Relaxed structures from a DFT study of a Ga dangling bond (backed by two As and one O) near the interface of Al2O3 on cation-terminated In0.5Ga0.5As(001)

They can include metastable forms and reference structures, such as a clean host or a free molecule. Learned potentials proposed many of the starting structures, and made any amorphous part.

A reaction's end (Al58As48Ga28H3In28O98, net moment 1 μB), relaxed in HSE06:
263
Lattice="11.849 0 0 0 11.7451 0 0.4268 0.5867 31.418" pbc="T T T"
In 0.448 0.102 0.02
Ga 9.152 3.114 0.078
O 7.897 10.589 0.103
In 11.374 6.611 0.298
In 6.175 0.033 0.465
Ga 2.323 3.633 0.774
Ga 2.914 9.172 0.846
Ga 8.955 9.267 0.873
As 4.295 4.905 1.508
As 7.639 1.838 1.648
As 10.216 4.723 1.697
As 1.485 7.521 1.842
As 7.462 7.536 1.785
As 1.553 1.63 1.892
As 10.534 10.809 1.878
As 4.416 10.655 2.006
In 5.882 3.345 3
Ga 8.978 0.382 3.221
In 11.792 3.242 3.235
Ga 2.957 6.097 3.249
Ga 8.826 6.137 3.25
In 5.977 9.015 3.337
In 0.045 9.163 3.336
Ga 3.022 0.372 3.425
As 4.46 1.87 4.705
As 1.599 4.656 4.722
As 7.472 4.657 4.681
As 4.291 7.606 4.734
As 10.27 7.61 4.694
As 7.604 10.589 4.672
As 10.246 1.819 4.77
As 1.669 10.577 4.806
In 6.006 0.307 6.148
In 11.877 0.325 6.195
Ga 3.017 3.242 6.185
Ga 8.863 3.258 6.2
In 5.941 6.162 6.172
In 11.878 6.175 6.177
Ga 3.007 9.096 6.243
Ga 8.931 9.106 6.154
As 10.276 4.706 7.644
As 7.551 7.647 7.626
As 4.405 10.589 7.641
As 10.293 10.566 7.639
As 1.651 1.776 7.652
As 7.554 1.761 7.68
As 4.369 4.7 7.662
As 1.623 7.629 7.672
Ga 3.02 0.296 9.103
Ga 8.944 0.286 9.116
In 5.967 3.243 9.135
In 11.886 3.239 9.112
Ga 3.008 6.164 9.113
Ga 8.929 6.185 9.094
In 5.974 9.11 9.12
In 11.875 9.107 9.122
As 10.322 1.743 10.589
As 4.38 1.76 10.584
As 1.627 4.725 10.576
As 7.582 4.725 10.579
As 4.396 7.603 10.579
As 10.308 7.611 10.591
As 1.632 10.58 10.565
As 7.583 10.56 10.586
In 6.025 0.328 12.039
Ga 3.001 3.251 12.005
Ga 8.967 3.255 12.02
Ga 2.984 9.067 11.979
Ga 8.935 9.067 12.041
In 11.913 0.283 12.086
In 6.016 6.179 12.09
In 11.912 6.173 12.096
As 4.381 10.529 13.368
As 1.635 1.839 13.498
As 7.61 1.832 13.499
As 4.394 4.677 13.49
As 10.299 10.51 13.507
As 10.345 4.664 13.554
As 7.631 7.612 13.59
As 1.647 7.669 13.559
Ga 3.061 0.294 14.761
Ga 8.98 0.318 14.899
Ga 3.041 6.143 14.938
In 5.975 9.168 14.901
In 5.954 3.221 15.005
In 11.922 3.248 15.107
Ga 9.006 6.087 15.07
In 11.798 9.024 15.067
As 1.598 10.721 16.223
As 4.512 1.486 16.332
As 7.462 10.773 16.317
As 4.499 7.582 16.376
As 10.369 1.614 16.495
As 7.629 4.562 16.525
As 1.767 4.723 16.494
As 10.391 7.45 16.677
Ga 2.903 9.069 17.409
Ga 8.769 9.116 17.5
Ga 3.086 2.923 17.63
In 6.413 6.465 17.794
In 0.42 0.519 18.013
Ga 8.871 2.843 18.004
O 1.543 8.01 18.161
In 6.109 0.402 18.274
In 0.506 6.204 18.305
O 7.388 8.171 18.388
O 1.641 2.133 18.581
O 7.871 1.499 18.924
O 4.36 3.337 18.944
H 9.631 3.746 19.018
O 2.853 10.021 19.092
O 8.787 10.155 19.125
O 3.416 6.025 19.518
O 4.38 0.702 19.59
Al 1.397 8.988 19.599
O 5.766 10.256 19.679
O 0.77 4.632 19.758
Al 4.617 4.838 19.791
O 6.103 5.834 19.782
Al 7.254 9.3 19.76
O 11.553 9.344 19.853
O 11.683 11.77 19.933
Al 1.198 2.966 20.068
Al 10.235 10.637 20.128
Al 4.085 10.79 20.141
O 11.839 6.962 20.465
Al 4.423 2.248 20.568
Al 8.065 1.471 20.743
O 11.514 2.501 20.804
O 6.325 2.202 20.894
Al 3.154 6.814 21.001
O 2.321 8.32 20.951
O 9.624 0.485 21.112
O 2.648 2.935 21.086
Al 0.518 5.517 21.241
O 7.247 8.204 21.19
Al 11.062 8.342 21.338
O 4.807 4.02 21.372
Al 6.252 6.708 21.351
O 9.642 9.536 21.413
O 8.623 3.092 21.489
Al 11.472 0.845 21.622
O 3.246 10.617 21.795
Al 10.351 3.283 21.927
Al 6.766 3.68 21.899
O 7.4 11.923 21.911
O 2.179 5.661 21.991
O 4.61 6.926 21.986
O 4.363 1.193 22.156
O 11.023 4.903 22.222
O 6.99 5.429 22.338
O 1.304 0.918 22.369
Al 3.126 4.081 22.431
O 9.954 7.385 22.464
Al 8.549 8.541 22.487
O 0.397 9.039 22.523
Al 2.212 9.247 22.47
Al 6.042 1.087 22.593
Al 9.035 11.475 22.793
Al 2.93 12.109 22.798
O 10.921 11.427 23.017
O 11.069 2.302 23.224
O 6.585 2.685 23.346
Al 10.352 6.025 23.48
O 1.665 3.74 23.603
O 2.938 8.091 23.629
O 4.213 4.75 23.691
O 8.597 9.947 23.659
Al 1.099 2.053 23.769
Al 3.862 6.554 23.798
O 7.654 7.668 23.821
Al 11.862 10.212 23.81
O 8.897 1.148 23.938
Al 7.363 5.962 24.017
O 1.844 10.317 24.062
O 9.023 5.151 24.206
O 2.857 1.282 24.337
O 11.82 6.342 24.437
O 6.225 12.196 24.362
Al 7.392 1.76 24.582
Al 1.256 5.096 24.73
O 5.317 6.788 24.756
Al 10.377 1.658 24.875
Al 8.222 8.919 25.086
Al 2.453 8.967 25.09
O 12.152 1.431 25.206
Al 5.099 4.687 25.24
O 6.868 4.775 25.223
O 11.078 9.532 25.227
O 2.699 5.927 25.261
O 6.397 9.531 25.389
O 9.533 7.538 25.531
Al 8.612 4.118 25.674
Al 11.464 7.751 25.696
O 10.312 3.336 25.755
Al 6.122 11.215 25.838
Al 3.751 1.472 25.858
Al 5.439 8.146 25.905
O 7.898 2.501 26.045
O 4.682 3.037 25.959
O 1.301 8.295 26.205
O 3.775 8.76 26.21
O 9.817 12.213 26.248
O 1.103 4.296 26.308
O 4.631 11.822 26.527
O 8.644 9.676 26.676
Al 10.34 10.477 26.686
Al 0.792 1.032 26.814
O 4.601 5.352 26.922
Al 2.68 5.103 27.032
Al 9.434 6.642 27.042
O 12.154 11.158 27.035
O 2.445 1.49 27.095
Al 11.482 3.659 27.075
O 11.197 6.565 27.054
O 6.63 7.46 27.071
O 8.812 5.018 27.207
O 6.996 12.037 27.188
Al 8.527 1.226 27.324
Al 2.653 8.088 27.592
Al 4.927 3.654 27.718
O 11.634 2.066 27.852
O 1.968 6.447 27.992
Al 7.667 8.818 28.02
Al 5.679 6.316 28.131
O 3.177 3.806 28.222
O 10.866 9.451 28.21
Al 5.461 12.097 28.343
O 6.372 4.571 28.438
O 8.91 7.452 28.448
O 4.219 7.553 28.389
O 6.094 9.692 28.442
O 4.959 2.093 28.491
O 8.956 2.613 28.462
Al 12.154 6.208 28.461
Al 8.132 4.161 28.65
Al 0.408 10.417 28.599
Al 3.12 1.94 28.721
O 11.82 4.485 28.677
O 2.001 9.523 28.675
O 9.271 12.014 28.794
O 3.753 11.891 29.11
Al 10.558 1.44 29.168
Al 5.235 8.54 29.434
Al 10.02 8.472 29.452
O 8.466 9.488 29.496
O 6.227 7.087 29.735
O 11.473 7.191 29.689
Al 3.066 10.469 29.745
O 11.793 11.793 29.67
Al 8.098 11.142 29.764
O 6.551 12.029 29.825
O 1.838 2.168 29.957
Al 0.687 3.519 30.011
O 8.543 4.675 30.295
O 10.957 2.645 30.555
H 5.215 2.731 30.614
O 4.2 9.367 30.578
O 1.398 4.711 31.096
O 10.421 8.785 31.193
O 2.172 10.806 31.221
H 5.193 2.998 31.318
In 7.12 6.137 31.375

A reaction's end (Al58As48Ga28H3In28O98, net moment 1 μB), relaxed in HSE06:
263
Lattice="11.849 0 0 0 11.7451 0 0.4268 0.5867 31.418" pbc="T T T"
In 6.505 5.62 0.023
In 0.489 0.108 0.053
Ga 9.126 3.158 0.088
O 7.818 10.701 0.135
Ga 2.657 3.299 0.205
In 5.961 0.137 0.327
H 5.762 1.89 0.303
In 11.403 6.67 0.283
Ga 2.94 9.17 0.841
Ga 8.919 9.337 0.819
As 4.422 4.689 1.526
As 10.297 4.731 1.664
As 7.548 7.469 1.733
As 1.71 1.658 1.815
As 7.852 1.865 1.821
As 1.577 7.462 1.814
As 10.581 10.747 1.873
As 4.476 10.599 2.009
In 0.093 3.222 3.112
In 5.974 3.26 3.108
Ga 3.148 6.07 3.178
Ga 8.916 6.089 3.242
Ga 9.141 0.306 3.31
In 6.04 8.949 3.29
In 0.122 9.096 3.312
Ga 3.05 0.325 3.375
As 1.725 4.636 4.633
As 4.498 1.781 4.717
As 7.563 4.642 4.71
As 4.375 7.582 4.735
As 10.338 7.571 4.684
As 7.67 10.524 4.65
As 10.391 1.852 4.752
As 1.715 10.543 4.788
In 6.074 0.245 6.144
In 0.134 6.123 6.12
In 0.104 0.303 6.193
Ga 3.08 3.214 6.157
Ga 8.964 3.235 6.2
In 6.012 6.139 6.185
Ga 3.063 9.076 6.225
Ga 8.997 9.066 6.152
As 1.718 1.761 7.647
As 4.423 4.67 7.649
As 10.37 4.689 7.63
As 1.682 7.598 7.648
As 7.616 7.626 7.635
As 10.35 10.547 7.624
As 4.459 10.553 7.642
As 7.625 1.73 7.65
Ga 3.079 0.276 9.098
Ga 8.996 0.261 9.107
In 6.026 3.206 9.112
In 11.947 3.21 9.114
Ga 3.06 6.137 9.1
Ga 9.002 6.16 9.084
In 6.024 9.08 9.127
In 11.929 9.077 9.102
As 1.676 10.56 10.549
As 4.431 1.744 10.578
As 10.365 1.722 10.583
As 1.675 4.708 10.573
As 7.633 4.701 10.556
As 4.437 7.577 10.577
As 10.359 7.595 10.586
As 7.628 10.545 10.582
In 6.064 0.308 12.04
Ga 3.045 3.233 12.002
Ga 9.003 3.235 12.013
Ga 3.019 9.048 11.973
Ga 8.974 9.048 12.036
In 11.953 0.259 12.078
In 6.06 6.148 12.078
In 11.954 6.153 12.094
As 4.409 10.515 13.365
As 1.665 1.825 13.49
As 7.638 1.822 13.497
As 4.428 4.663 13.49
As 10.371 4.652 13.548
As 10.33 10.496 13.502
As 7.658 7.596 13.581
As 1.675 7.658 13.557
Ga 3.085 0.28 14.76
Ga 9 0.3 14.894
Ga 3.066 6.13 14.936
In 5.996 9.147 14.899
In 5.978 3.205 15.01
In 11.941 3.23 15.102
Ga 9.028 6.077 15.067
In 11.819 9.01 15.069
As 1.611 10.716 16.222
As 4.515 1.485 16.339
As 7.467 10.77 16.31
As 4.509 7.574 16.382
As 10.376 1.604 16.491
As 7.646 4.559 16.526
As 1.773 4.72 16.488
As 10.398 7.448 16.677
Ga 2.906 9.061 17.417
Ga 8.767 9.114 17.5
Ga 3.077 2.921 17.634
In 6.421 6.454 17.8
In 0.42 0.511 18.014
Ga 8.873 2.831 18.005
O 1.534 8.013 18.161
In 6.098 0.4 18.279
In 0.507 6.201 18.305
O 7.386 8.169 18.388
O 1.625 2.138 18.584
O 7.854 1.504 18.925
O 4.343 3.346 18.947
H 9.64 3.724 19.021
O 2.841 10.023 19.093
O 8.77 10.163 19.119
O 3.382 6.031 19.521
O 4.362 0.711 19.595
Al 1.378 8.994 19.597
O 5.752 10.267 19.67
O 0.737 4.636 19.76
Al 4.589 4.849 19.796
O 6.077 5.843 19.786
Al 7.24 9.305 19.756
O 11.534 9.354 19.85
O 11.662 11.78 19.932
Al 1.172 2.97 20.071
Al 10.213 10.646 20.128
Al 4.066 10.8 20.144
O 11.812 6.969 20.464
Al 4.401 2.259 20.573
Al 8.04 1.485 20.746
O 11.49 2.511 20.818
O 6.302 2.217 20.896
Al 3.12 6.821 21.005
O 2.293 8.33 20.954
O 9.6 0.495 21.112
O 2.622 2.943 21.087
Al 0.48 5.524 21.244
O 7.219 8.215 21.188
Al 11.036 8.348 21.337
O 4.778 4.03 21.377
Al 6.222 6.719 21.357
O 9.616 9.54 21.404
O 8.597 3.104 21.493
Al 11.446 0.851 21.621
O 3.217 10.632 21.796
Al 10.323 3.291 21.938
Al 6.739 3.694 21.907
O 7.376 11.939 21.912
O 2.142 5.668 21.991
O 4.578 6.934 21.985
O 4.337 1.207 22.16
O 10.985 4.915 22.23
O 6.958 5.443 22.349
O 1.271 0.932 22.375
Al 3.09 4.09 22.434
O 9.924 7.395 22.465
Al 8.522 8.554 22.487
O 0.366 9.049 22.525
Al 2.182 9.26 22.472
Al 6.018 1.101 22.597
Al 9.009 11.494 22.799
Al 2.9 12.127 22.799
O 10.893 11.437 23.012
O 11.032 2.323 23.245
O 6.557 2.698 23.352
Al 10.305 6.035 23.488
O 1.627 3.751 23.604
O 2.908 8.103 23.628
O 4.177 4.763 23.692
O 8.573 9.962 23.657
Al 1.059 2.064 23.78
Al 3.83 6.566 23.802
O 7.627 7.686 23.82
Al 11.829 10.222 23.811
O 8.867 1.159 23.95
Al 7.308 5.987 24.035
O 1.81 10.326 24.065
O 8.977 5.18 24.237
O 2.817 1.293 24.34
O 6.196 0.461 24.354
O 11.772 6.36 24.443
Al 7.36 1.772 24.593
Al 1.206 5.111 24.724
O 5.295 6.809 24.743
Al 10.331 1.688 24.901
Al 8.193 8.938 25.086
Al 2.419 8.974 25.09
O 12.109 1.458 25.224
Al 5.058 4.674 25.238
O 6.822 4.792 25.239
O 11.041 9.557 25.234
O 2.651 5.942 25.251
O 6.371 9.537 25.381
O 9.488 7.565 25.549
Al 8.556 4.148 25.713
Al 11.417 7.77 25.704
O 10.257 3.366 25.783
Al 6.097 11.222 25.824
Al 3.71 1.477 25.864
O 4.641 3.039 25.949
Al 5.414 8.158 25.907
O 7.859 2.525 26.05
O 1.261 8.311 26.206
O 3.741 8.759 26.212
O 9.773 0.505 26.276
O 1.048 4.314 26.305
O 4.593 11.813 26.51
O 8.609 9.702 26.681
Al 10.301 10.511 26.69
Al 0.753 1.056 26.83
O 4.547 5.359 26.903
Al 2.63 5.113 27.016
O 2.409 1.494 27.1
Al 11.436 3.676 27.087
O 11.145 6.584 27.062
Al 9.381 6.664 27.058
O 6.596 7.453 27.074
O 12.112 11.183 27.058
O 6.964 12.058 27.16
O 8.736 5.05 27.26
Al 8.474 1.281 27.356
Al 2.611 8.094 27.588
Al 4.865 3.665 27.72
O 11.57 2.079 27.867
O 1.924 6.457 27.983
Al 7.641 8.847 28.022
Al 5.616 6.324 28.121
O 3.113 3.81 28.19
O 10.825 9.473 28.211
Al 5.41 12.108 28.294
O 4.917 2.091 28.443
O 4.175 7.548 28.391
O 6.054 9.669 28.387
O 8.799 2.668 28.523
O 6.278 4.607 28.467
Al 12.113 6.221 28.458
O 8.871 7.487 28.466
Al 12.223 10.425 28.611
Al 3.089 1.957 28.734
Al 8.018 4.216 28.722
O 11.758 4.506 28.682
O 1.965 9.527 28.68
O 9.24 12.064 28.822
O 3.711 11.901 29.108
Al 10.575 1.41 29.219
Al 5.201 8.552 29.406
Al 9.99 8.5 29.457
O 8.43 9.524 29.525
O 6.177 7.097 29.75
O 11.438 7.207 29.69
Al 3.04 10.474 29.742
O 11.763 11.777 29.719
O 6.486 11.956 29.749
Al 8.068 11.183 29.786
O 1.732 2.129 29.902
Al 0.645 3.532 30.004
O 8.326 4.738 30.444
O 10.894 2.685 30.552
H 4.124 3.301 30.622
O 4.193 9.379 30.559
O 1.481 4.633 31.067
O 10.43 8.849 31.177
O 2.171 10.788 31.236
